Relaxed structures from a DFT study of gaseous SnHF; name: fluorohydridotin

They can include metastable forms and fragments. An ion may have rearranged or come apart. Learned potentials proposed many of the starting structures.

The neutral form of SnHF (1 F, 1 H and 1 Sn atoms, singlet), relaxed in ωB97X-D3(BJ):
3
pbc="F F F"
Sn 0.31 0.726 0.327
H -1.274 -0.047 0.524
F 0.964 -0.679 -0.851

The cation of SnHF (1 F, 1 H and 1 Sn atoms, charge +1, doublet), relaxed in ωB97X-D3(BJ):
3
pbc="F F F"
Sn 0.222 0.596 0.263
H -1.405 -0.04 0.593
F 1.183 -0.556 -0.857

The anion of SnHF (1 F, 1 H and 1 Sn atoms, charge -1, doublet), relaxed in ωB97X-D3(BJ):
3
pbc="F F F"
Sn 0.315 0.736 0.371
H -1.309 -0.038 0.537
F 0.995 -0.698 -0.909
